Relaxed structures from a DFT study of interstitial Co in SiGe (F-43m)

They can include metastable forms and reference structures, such as a clean host or a free molecule. Learned potentials proposed many of the starting structures, and made any amorphous part.

A periodic cell (CoGe108Si108, net moment 3 μB), relaxed in HSE06:
217
Lattice="-0.0001 0 -16.6403 16.6402 0 0.0001 0 -16.6402 0" pbc="T T T"
Ge -0.002 -16.635 -16.636
Ge 5.548 -11.098 -16.636
Ge 2.774 -8.322 -16.638
Ge 8.325 -8.322 -16.636
Ge 5.548 -5.547 -16.638
Ge 16.638 -5.546 -16.638
Ge 2.773 -2.771 -16.638
Ge 13.862 -2.772 -16.636
Si 1.387 -15.252 -15.252
Si 6.933 -15.253 -15.253
Si 12.48 -15.254 -15.254
Si 4.16 -12.482 -15.252
Si 9.707 -12.48 -15.254
Si 15.253 -12.48 -15.253
Si 1.386 -9.708 -15.253
Si 6.934 -9.707 -15.253
Si 12.48 -9.707 -15.253
Si 4.159 -6.933 -15.255
Si 9.708 -6.933 -15.252
Si 15.252 -6.934 -15.253
Si 1.387 -4.161 -15.255
Si 6.935 -4.16 -15.253
Si 12.478 -4.16 -15.252
Si 4.16 -1.385 -15.253
Si 9.707 -1.386 -15.253
Si 15.253 -1.386 -15.253
Ge 0 -13.867 -13.867
Ge 5.546 -13.867 -13.867
Ge 11.093 -13.867 -13.867
Ge 2.773 -11.094 -13.867
Ge 8.32 -11.093 -13.867
Ge 13.867 -11.093 -13.867
Ge 0 -8.32 -13.867
Ge 5.547 -8.32 -13.867
Ge 11.093 -8.32 -13.867
Ge 2.773 -5.547 -13.867
Ge 8.321 -5.547 -13.867
Ge 13.866 -5.547 -13.867
Ge 0 -2.773 -13.867
Ge 5.547 -2.773 -13.867
Ge 11.093 -2.774 -13.867
Ge 2.773 0.001 -13.867
Ge 8.32 0 -13.868
Ge 13.867 0 -13.867
Si 4.16 -15.252 -12.482
Si 9.707 -15.254 -12.48
Si 15.253 -15.253 -12.481
Si 1.387 -12.482 -12.482
Si 6.934 -12.481 -12.481
Si 12.48 -12.48 -12.48
Si 4.16 -9.708 -12.481
Si 9.707 -9.707 -12.481
Si 15.253 -9.707 -12.481
Si 1.387 -6.933 -12.48
Si 6.935 -6.934 -12.481
Si 12.479 -6.933 -12.482
Si 4.159 -4.161 -12.48
Si 9.708 -4.16 -12.482
Si 15.252 -4.159 -12.481
Si 1.386 -1.385 -12.481
Si 6.934 -1.386 -12.481
Si 12.48 -1.386 -12.481
Ge 5.548 -16.635 -11.098
Ge 2.773 -13.867 -11.094
Ge 8.32 -13.866 -11.094
Ge 13.867 -13.867 -11.094
Ge 5.546 -11.094 -11.095
Ge 11.093 -11.093 -11.094
Ge 16.638 -11.098 -11.098
Ge 2.773 -8.322 -11.096
Ge 8.321 -8.32 -11.095
Ge 13.862 -8.322 -11.098
Ge 5.549 -5.546 -11.096
Ge 11.093 -5.547 -11.094
Ge 16.638 -5.547 -11.096
Ge 2.774 -2.772 -11.096
Ge 8.325 -2.772 -11.098
Ge 13.866 -2.773 -11.094
Ge 0 0.001 -11.095
Ge 11.094 0 -11.094
Si 1.386 -15.253 -9.709
Si 6.934 -15.253 -9.707
Si 12.48 -15.253 -9.707
Si 4.16 -12.481 -9.709
Si 9.707 -12.48 -9.707
Si 15.253 -12.481 -9.707
Si 1.39 -9.718 -9.718
Si 6.936 -9.71 -9.71
Si 12.479 -9.707 -9.707
Si 4.168 -6.941 -9.715
Si 9.707 -6.934 -9.709
Si 15.243 -6.93 -9.718
Si 1.379 -4.152 -9.715
Si 6.944 -4.163 -9.718
Si 12.48 -4.16 -9.709
Si 4.157 -1.376 -9.718
Si 9.708 -1.386 -9.707
Si 15.251 -1.384 -9.71
Ge 2.774 -16.638 -8.322
Ge 8.325 -16.635 -8.322
Ge 0 -13.867 -8.32
Ge 5.547 -13.867 -8.32
Ge 11.093 -13.867 -8.32
Ge 2.773 -11.096 -8.322
Ge 8.321 -11.094 -8.32
Ge 13.862 -11.098 -8.322
Ge 5.55 -8.323 -8.324
Ge 11.093 -8.32 -8.32
Ge 16.612 -8.349 -8.349
Ge 2.774 -5.547 -8.348
Ge 8.323 -5.546 -8.322
Ge 13.864 -5.547 -8.322
Ge 11.094 -2.773 -8.32
Ge 16.637 -2.77 -8.323
Ge 5.575 -2.745 -8.349
Ge 13.866 0.001 -8.32
Si 1.361 -6.959 -6.96
Si 4.186 -4.134 -6.96
Si 4.159 -15.254 -6.933
Si 9.708 -15.252 -6.933
Si 15.252 -15.253 -6.934
Si 1.387 -12.479 -6.933
Si 6.935 -12.481 -6.934
Si 12.478 -12.482 -6.933
Si 4.168 -9.715 -6.941
Si 9.707 -9.708 -6.934
Si 15.243 -9.718 -6.93
Si 6.941 -6.941 -6.941
Si 12.481 -6.933 -6.933
Si 9.706 -4.161 -6.933
Si 15.246 -4.152 -6.941
Si 1.379 -1.379 -6.941
Si 6.944 -1.376 -6.931
Si 12.48 -1.385 -6.934
Ge -0.002 -16.638 -5.546
Ge 5.549 -16.637 -5.548
Ge 2.773 -13.867 -5.547
Ge 8.321 -13.867 -5.547
Ge 13.866 -13.867 -5.547
Ge 5.548 -11.096 -5.546
Ge 11.093 -11.094 -5.547
Ge 16.638 -11.096 -5.547
Ge 2.773 -8.347 -5.547
Ge 8.323 -8.322 -5.546
Ge 13.864 -8.322 -5.547
Co 2.773 -5.546 -5.547
Ge 5.574 -5.546 -5.547
Ge 11.094 -5.547 -5.547
Ge 16.613 -5.547 -5.547
Ge 8.323 -2.771 -5.548
Ge 13.864 -2.772 -5.546
Ge 2.774 -2.746 -5.547
Ge 11.094 0.001 -5.547
Si 1.387 -15.254 -4.161
Si 6.935 -15.253 -4.16
Si 12.479 -15.252 -4.16
Si 4.159 -12.479 -4.161
Si 9.708 -12.482 -4.16
Si 15.252 -12.481 -4.16
Si 1.379 -9.715 -4.153
Si 6.944 -9.717 -4.163
Si 12.48 -9.708 -4.16
Si 9.706 -6.933 -4.161
Si 15.245 -6.941 -4.152
Si 6.942 -4.152 -4.153
Si 12.481 -4.161 -4.161
Si 4.168 -1.378 -4.153
Si 9.707 -1.385 -4.16
Si 15.243 -1.376 -4.163
Si 4.186 -6.959 -4.135
Si 1.361 -4.134 -4.134
Ge 2.773 -16.637 -2.772
Ge 13.862 -16.636 -2.772
Ge 0 -13.867 -2.774
Ge 5.547 -13.867 -2.774
Ge 11.093 -13.867 -2.774
Ge 2.774 -11.096 -2.772
Ge 8.325 -11.098 -2.772
Ge 13.866 -11.094 -2.774
Ge 11.093 -8.32 -2.774
Ge 16.637 -8.323 -2.77
Ge 8.323 -5.547 -2.772
Ge 13.864 -5.546 -2.771
Ge 5.55 -2.77 -2.77
Ge 11.094 -2.773 -2.774
Ge 8.321 0.001 -2.774
Ge 5.575 -8.348 -2.745
Ge 2.773 -5.546 -2.746
Ge 16.612 -2.745 -2.745
Si 4.161 -15.253 -1.385
Si 9.707 -15.253 -1.387
Si 15.253 -15.253 -1.386
Si 1.386 -12.48 -1.385
Si 6.934 -12.481 -1.387
Si 12.48 -12.481 -1.387
Si 4.157 -9.717 -1.376
Si 9.708 -9.707 -1.386
Si 15.251 -9.71 -1.384
Si 1.379 -6.941 -1.379
Si 6.944 -6.93 -1.376
Si 12.48 -6.934 -1.385
Si 4.168 -4.152 -1.379
Si 9.707 -4.16 -1.385
Si 15.243 -4.163 -1.376
Si 1.39 -1.376 -1.376
Si 6.936 -1.384 -1.384
Si 12.479 -1.386 -1.386
Ge 2.773 -13.867 0
Ge 8.32 -13.867 0
Ge 13.867 -13.866 0
Ge 0 -11.094 0.001
Ge 11.094 -11.094 0
Ge 13.866 -8.32 0.001
Ge 11.093 -5.547 0.001
Ge 8.321 -2.774 0.001
Ge 5.546 0.001 0.001
Ge 11.093 0 0

A periodic cell (CoGe108Si108, charge +1, net moment 2 μB), relaxed in HSE06:
217
Lattice="-0.0001 0 -16.6403 16.6402 0 0.0001 0 -16.6402 0" pbc="T T T"
Ge 5.515 -16.609 -16.609
Ge 11.101 -16.632 -16.632
Ge 2.768 -13.862 -16.638
Ge 13.871 -8.325 -16.637
Ge 5.539 -5.555 -16.633
Ge 11.125 -5.578 -16.609
Ge 8.32 -2.773 -16.613
Si 1.385 -15.252 -15.253
Si 4.159 -12.479 -15.253
Si 9.708 -12.478 -15.252
Si 15.254 -12.479 -15.253
Si 1.385 -9.708 -15.253
Si 6.931 -9.708 -15.252
Si 12.481 -9.708 -15.253
Si 15.255 -6.934 -15.253
Si 1.385 -4.162 -15.252
Si 15.255 -1.385 -15.252
Si 6.94 -15.243 -15.243
Si 12.487 -15.247 -15.247
Si 4.153 -6.94 -15.247
Si 9.7 -6.944 -15.243
Si 6.921 -4.172 -15.249
Si 12.49 -4.154 -15.243
Si 4.15 -1.393 -15.243
Si 9.718 -1.375 -15.249
Ge 2.768 -16.637 -13.862
Ge -0.001 -13.866 -13.866
Ge 5.543 -13.862 -13.862
Ge 11.094 -13.864 -13.865
Ge 2.772 -11.093 -13.866
Ge 8.32 -11.093 -13.866
Ge 13.868 -11.094 -13.866
Ge 0 -8.321 -13.866
Ge 5.546 -8.322 -13.865
Ge 11.096 -8.325 -13.862
Ge 2.771 -5.547 -13.865
Ge 8.32 -5.547 -13.863
Ge 13.871 -5.55 -13.862
Ge 0 -2.773 -13.867
Ge 5.546 -2.773 -13.863
Ge 11.094 -2.773 -13.863
Ge 8.32 0.001 -13.863
Ge 13.869 0 -13.865
Si 4.159 -15.252 -12.479
Si 9.708 -15.252 -12.479
Si 15.254 -15.252 -12.479
Si 1.386 -12.48 -12.48
Si 6.933 -12.478 -12.479
Si 12.481 -12.479 -12.479
Si 4.159 -9.708 -12.479
Si 9.706 -9.709 -12.478
Si 15.254 -9.707 -12.48
Si 1.385 -6.934 -12.479
Si 6.931 -6.935 -12.479
Si 12.481 -6.934 -12.479
Si 4.158 -4.162 -12.479
Si 9.707 -4.16 -12.478
Si 15.255 -4.16 -12.478
Si 1.385 -1.387 -12.479
Si 6.933 -1.387 -12.478
Si 12.481 -1.385 -12.479
Ge 2.772 -13.866 -11.093
Ge 8.32 -13.866 -11.094
Ge 13.868 -13.866 -11.094
Ge 0 -11.093 -11.094
Ge 5.545 -11.093 -11.094
Ge 11.094 -11.093 -11.094
Ge 2.772 -8.321 -11.094
Ge 8.32 -8.321 -11.094
Ge 13.868 -8.321 -11.093
Ge 0 -5.548 -11.094
Ge 5.545 -5.548 -11.093
Ge 11.094 -5.548 -11.094
Ge 2.773 -2.773 -11.094
Ge 8.32 -2.773 -11.094
Ge 13.867 -2.773 -11.094
Ge 0 0.001 -11.094
Ge 5.545 0.001 -11.094
Ge 11.094 0.001 -11.093
Si 1.385 -15.252 -9.708
Si 6.931 -15.252 -9.709
Si 12.481 -15.252 -9.708
Si 4.159 -12.479 -9.708
Si 9.706 -12.478 -9.709
Si 15.254 -12.48 -9.707
Si 1.386 -9.707 -9.707
Si 6.933 -9.709 -9.709
Si 12.481 -9.708 -9.708
Si 4.159 -6.934 -9.708
Si 9.708 -6.935 -9.709
Si 15.254 -6.934 -9.708
Si 1.385 -4.16 -9.709
Si 6.933 -4.16 -9.709
Si 12.481 -4.162 -9.709
Si 4.158 -1.385 -9.709
Si 9.707 -1.387 -9.709
Si 15.255 -1.387 -9.709
Ge 13.871 -16.637 -8.325
Ge 0 -13.866 -8.321
Ge 5.546 -13.864 -8.323
Ge 11.096 -13.862 -8.325
Ge 2.772 -11.094 -8.321
Ge 8.32 -11.093 -8.321
Ge 13.868 -11.093 -8.321
Ge -0.001 -8.321 -8.321
Ge 5.544 -8.325 -8.325
Ge 11.094 -8.322 -8.323
Ge 2.768 -5.55 -8.325
Ge 8.32 -5.547 -8.325
Ge 13.869 -5.547 -8.323
Ge 0 -2.773 -8.321
Ge 5.546 -2.773 -8.325
Ge 11.094 -2.773 -8.325
Ge 2.771 0 -8.323
Ge 8.32 0.001 -8.325
Si 15.255 -15.252 -6.935
Si 4.153 -15.247 -6.941
Si 9.7 -15.243 -6.944
Si 1.385 -12.479 -6.935
Si 6.931 -12.478 -6.935
Si 12.481 -12.479 -6.935
Si 4.159 -9.708 -6.935
Si 9.709 -9.708 -6.935
Si 15.254 -9.708 -6.935
Si 1.385 -6.934 -6.935
Si 6.94 -6.944 -6.944
Si 12.487 -6.94 -6.94
Si 4.15 -4.154 -6.944
Si 9.718 -4.172 -6.938
Si 15.255 -4.162 -6.935
Si 1.385 -1.385 -6.935
Si 6.921 -1.375 -6.938
Si 12.49 -1.393 -6.944
Ge 5.539 -16.632 -5.555
Ge 11.125 -16.609 -5.578
Ge 5.515 -5.578 -5.578
Ge 11.101 -5.555 -5.555
Ge 8.32 -2.773 -5.575
Ge 2.771 -13.864 -5.547
Ge 8.32 -13.862 -5.547
Ge 13.871 -13.862 -5.55
Ge 0 -11.093 -5.548
Ge 5.545 -11.093 -5.548
Ge 11.094 -11.094 -5.548
Ge 2.768 -8.325 -5.55
Ge 8.32 -8.324 -5.547
Ge 13.869 -8.322 -5.547
Ge 0 -5.548 -5.548
Ge 2.769 -2.773 -5.547
Ge 13.871 -2.773 -5.547
Ge -0.001 0.001 -5.548
Si 1.385 -15.252 -4.162
Si 6.921 -15.249 -4.172
Si 12.49 -15.243 -4.154
Si 4.158 -12.478 -4.162
Si 9.707 -12.478 -4.16
Si 15.255 -12.478 -4.16
Si 1.385 -9.708 -4.16
Si 6.933 -9.709 -4.16
Si 12.481 -9.708 -4.162
Si 4.15 -6.944 -4.154
Si 9.718 -6.938 -4.172
Si 15.255 -6.935 -4.162
Si 1.384 -4.16 -4.16
Si 6.9 -4.193 -4.193
Si 12.485 -4.172 -4.172
Si 4.155 -1.375 -4.172
Si 9.74 -1.354 -4.193
Si 15.255 -1.387 -4.16
Ge 8.32 -16.612 -2.773
Ge 0 -13.866 -2.774
Ge 5.546 -13.862 -2.773
Ge 11.094 -13.862 -2.774
Ge 2.773 -11.093 -2.774
Ge 8.32 -11.093 -2.774
Ge 13.867 -11.093 -2.773
Ge 0 -8.321 -2.774
Ge 5.546 -8.324 -2.774
Ge 11.094 -8.324 -2.773
Ge 8.32 -5.574 -2.774
Ge 2.769 -5.547 -2.774
Ge 13.871 -5.547 -2.773
Ge 0 -2.773 -2.774
Ge 5.519 -2.773 -2.774
Co 8.32 -2.774 -2.773
Ge 11.121 -2.773 -2.774
Ge 2.769 0.001 -2.773
Ge 13.871 0 -2.774
Si 15.255 -15.252 -1.385
Si 4.15 -15.243 -1.393
Si 9.719 -15.249 -1.375
Si 1.385 -12.478 -1.387
Si 6.933 -12.478 -1.387
Si 12.481 -12.478 -1.385
Si 4.159 -9.708 -1.385
Si 9.707 -9.709 -1.387
Si 15.255 -9.709 -1.387
Si 1.385 -6.935 -1.385
Si 6.921 -6.938 -1.375
Si 12.49 -6.944 -1.393
Si 4.155 -4.172 -1.375
Si 9.74 -4.193 -1.354
Si 15.256 -4.16 -1.387
Si 1.384 -1.386 -1.387
Si 6.9 -1.353 -1.354
Si 12.485 -1.375 -1.375
Ge 8.32 -13.862 0
Ge 13.869 -13.864 0
Ge 0 -11.093 0.001
Ge 5.545 -11.094 0.001
Ge 11.094 -11.093 0.001
Ge 2.771 -8.322 0
Ge 8.32 -8.324 0
Ge -0.001 -5.548 0.001
Ge 2.769 -2.773 0
Ge 13.871 -2.773 0
Ge 0.001 0.001 0.001

A periodic cell (CoGe108Si108, charge +1, net moment 2 μB), relaxed in HSE06:
217
Lattice="-0.0001 0 -16.6403 16.6402 0 0.0001 0 -16.6402 0" pbc="T T T"
Ge 5.547 -16.638 -16.638
Ge 16.637 -16.636 -16.636
Ge 0 -11.096 -16.638
Ge 5.55 -11.098 -16.636
Ge 2.774 -8.321 -16.636
Ge 8.325 -8.323 -16.636
Ge 13.864 -8.321 -16.638
Ge 0 -5.547 -16.636
Ge 5.547 -5.547 -16.636
Ge 2.773 -2.773 -16.636
Ge 8.323 -2.773 -16.638
Ge 13.862 -2.77 -16.636
Si 1.387 -15.252 -15.252
Si 6.935 -15.253 -15.253
Si 12.48 -15.253 -15.254
Si 4.16 -12.482 -15.252
Si 9.707 -12.481 -15.254
Si 15.252 -12.481 -15.253
Si 1.385 -9.708 -15.252
Si 6.935 -9.708 -15.253
Si 12.479 -9.708 -15.253
Si 4.16 -6.934 -15.252
Si 9.709 -6.933 -15.252
Si 15.252 -6.935 -15.252
Si 1.387 -4.16 -15.252
Si 6.935 -4.158 -15.252
Si 12.478 -4.16 -15.252
Si 4.162 -1.385 -15.252
Si 9.708 -1.386 -15.253
Si 15.252 -1.386 -15.253
Ge -0.001 -13.867 -13.867
Ge 5.548 -13.867 -13.867
Ge 11.094 -13.867 -13.867
Ge 2.773 -11.094 -13.867
Ge 8.321 -11.095 -13.867
Ge 13.866 -11.095 -13.868
Ge -0.001 -8.321 -13.867
Ge 5.548 -8.321 -13.868
Ge 11.094 -8.321 -13.867
Ge 2.773 -5.547 -13.867
Ge 8.321 -5.547 -13.867
Ge 13.866 -5.547 -13.867
Ge -0.001 -2.772 -13.868
Ge 5.548 -2.772 -13.867
Ge 11.094 -2.773 -13.867
Ge 2.773 0 -13.867
Ge 8.321 0.001 -13.868
Ge 13.866 0.001 -13.867
Si 4.16 -15.252 -12.483
Si 9.707 -15.253 -12.481
Si 15.252 -15.253 -12.482
Si 1.387 -12.482 -12.482
Si 6.935 -12.481 -12.482
Si 12.48 -12.481 -12.481
Si 4.162 -9.708 -12.482
Si 9.708 -9.708 -12.482
Si 15.252 -9.708 -12.482
Si 1.387 -6.934 -12.483
Si 6.935 -6.935 -12.482
Si 12.478 -6.933 -12.483
Si 4.16 -4.16 -12.483
Si 9.709 -4.16 -12.482
Si 15.252 -4.158 -12.482
Si 1.385 -1.385 -12.482
Si 6.935 -1.386 -12.482
Si 12.479 -1.386 -12.482
Ge 0 -16.638 -11.096
Ge 5.55 -16.636 -11.099
Ge 2.773 -13.867 -11.095
Ge 8.321 -13.867 -11.095
Ge 13.866 -13.867 -11.095
Ge 5.547 -11.096 -11.096
Ge 11.093 -11.095 -11.095
Ge 16.637 -11.098 -11.099
Ge 2.773 -8.321 -11.098
Ge 8.323 -8.321 -11.096
Ge 13.862 -8.323 -11.099
Ge 0 -5.547 -11.098
Ge 5.547 -5.547 -11.098
Ge 11.094 -5.547 -11.094
Ge 2.774 -2.773 -11.098
Ge 8.325 -2.77 -11.099
Ge 13.865 -2.773 -11.096
Ge 11.094 0.001 -11.095
Si 1.385 -15.252 -9.709
Si 6.935 -15.252 -9.708
Si 12.479 -15.253 -9.708
Si 4.162 -12.482 -9.709
Si 9.708 -12.481 -9.708
Si 15.252 -12.482 -9.708
Si 1.393 -9.717 -9.718
Si 6.94 -9.714 -9.714
Si 12.479 -9.708 -9.708
Si 4.172 -6.945 -9.712
Si 9.709 -6.935 -9.709
Si 15.243 -6.927 -9.718
Si 6.944 -4.167 -9.718
Si 12.479 -4.158 -9.709
Si 1.375 -4.148 -9.712
Si 4.154 -1.377 -9.718
Si 9.708 -1.386 -9.708
Si 15.247 -1.38 -9.714
Ge 16.609 -8.352 -8.352
Ge 5.578 -2.742 -8.352
Ge 2.774 -16.636 -8.321
Ge 8.325 -16.636 -8.324
Ge 13.865 -16.638 -8.321
Ge -0.001 -13.866 -8.322
Ge 5.548 -13.868 -8.322
Ge 11.094 -13.867 -8.321
Ge 2.773 -11.098 -8.321
Ge 8.323 -11.096 -8.321
Ge 13.862 -11.098 -8.323
Ge 5.555 -8.328 -8.329
Ge 11.094 -8.321 -8.322
Ge 2.774 -5.547 -8.348
Ge 8.325 -5.547 -8.321
Ge 13.863 -5.547 -8.321
Ge 11.093 -2.772 -8.322
Ge 16.632 -2.766 -8.328
Si 1.354 -6.967 -6.967
Si 4.193 -4.127 -6.967
Si 4.16 -15.251 -6.934
Si 9.709 -15.252 -6.934
Si 15.252 -15.252 -6.936
Si 1.387 -12.482 -6.934
Si 6.935 -12.482 -6.936
Si 12.478 -12.482 -6.934
Si 4.172 -9.712 -6.946
Si 9.709 -9.708 -6.936
Si 15.243 -9.717 -6.927
Si 6.938 -6.945 -6.946
Si 12.478 -6.934 -6.934
Si 9.709 -4.16 -6.934
Si 15.249 -4.148 -6.946
Si 1.375 -1.382 -6.946
Si 6.944 -1.376 -6.927
Si 12.479 -1.385 -6.936
Ge 0 -16.636 -5.547
Ge 5.547 -16.636 -5.547
Ge 2.773 -13.867 -5.547
Ge 8.321 -13.867 -5.547
Ge 13.866 -13.867 -5.547
Ge 0 -11.098 -5.547
Ge 5.547 -11.098 -5.547
Ge 11.094 -11.094 -5.547
Ge 2.773 -8.348 -5.547
Ge 8.325 -8.321 -5.547
Ge 13.863 -8.321 -5.547
Co 2.773 -5.547 -5.547
Ge 5.575 -5.547 -5.547
Ge 11.094 -5.547 -5.547
Ge 16.613 -5.547 -5.547
Ge 8.325 -2.773 -5.547
Ge 13.863 -2.773 -5.547
Ge 2.773 -2.746 -5.547
Ge 11.094 0 -5.547
Si 1.387 -15.252 -4.16
Si 6.935 -15.252 -4.159
Si 12.478 -15.252 -4.161
Si 4.16 -12.482 -4.16
Si 9.709 -12.482 -4.161
Si 15.252 -12.482 -4.158
Si 6.944 -9.717 -4.167
Si 12.479 -9.708 -4.159
Si 9.709 -6.934 -4.16
Si 12.478 -4.16 -4.16
Si 9.709 -1.385 -4.159
Si 15.243 -1.376 -4.167
Si 1.375 -9.712 -4.149
Si 4.193 -6.967 -4.128
Si 15.249 -6.945 -4.149
Si 1.354 -4.127 -4.127
Si 6.938 -4.148 -4.149
Si 4.172 -1.382 -4.149
Ge 2.773 -16.636 -2.773
Ge 8.323 -16.638 -2.773
Ge 13.862 -16.636 -2.771
Ge -0.001 -13.868 -2.773
Ge 5.548 -13.866 -2.773
Ge 11.094 -13.867 -2.773
Ge 2.774 -11.098 -2.773
Ge 8.325 -11.098 -2.771
Ge 13.865 -11.096 -2.773
Ge 11.093 -8.321 -2.773
Ge 16.632 -8.328 -2.766
Ge 8.325 -5.547 -2.773
Ge 13.863 -5.547 -2.773
Ge 5.555 -2.766 -2.766
Ge 11.094 -2.772 -2.773
Ge 5.578 -8.352 -2.742
Ge 2.773 -5.547 -2.746
Ge 16.609 -2.742 -2.742
Si 4.162 -15.252 -1.386
Si 9.708 -15.252 -1.386
Si 15.252 -15.252 -1.386
Si 1.385 -12.482 -1.386
Si 6.935 -12.482 -1.386
Si 12.479 -12.481 -1.386
Si 4.154 -9.717 -1.377
Si 9.708 -9.708 -1.386
Si 15.247 -9.714 -1.38
Si 1.375 -6.945 -1.382
Si 6.944 -6.927 -1.377
Si 12.479 -6.935 -1.386
Si 9.709 -4.158 -1.386
Si 15.243 -4.167 -1.377
Si 4.172 -4.148 -1.382
Si 1.393 -1.376 -1.377
Si 6.94 -1.38 -1.38
Si 12.479 -1.386 -1.386
Ge 2.774 -13.867 0
Ge 8.321 -13.867 0.001
Ge 13.866 -13.867 0.001
Ge 11.094 -11.095 0.001
Ge 11.094 -5.547 0
Ge 11.093 0.001 0.001
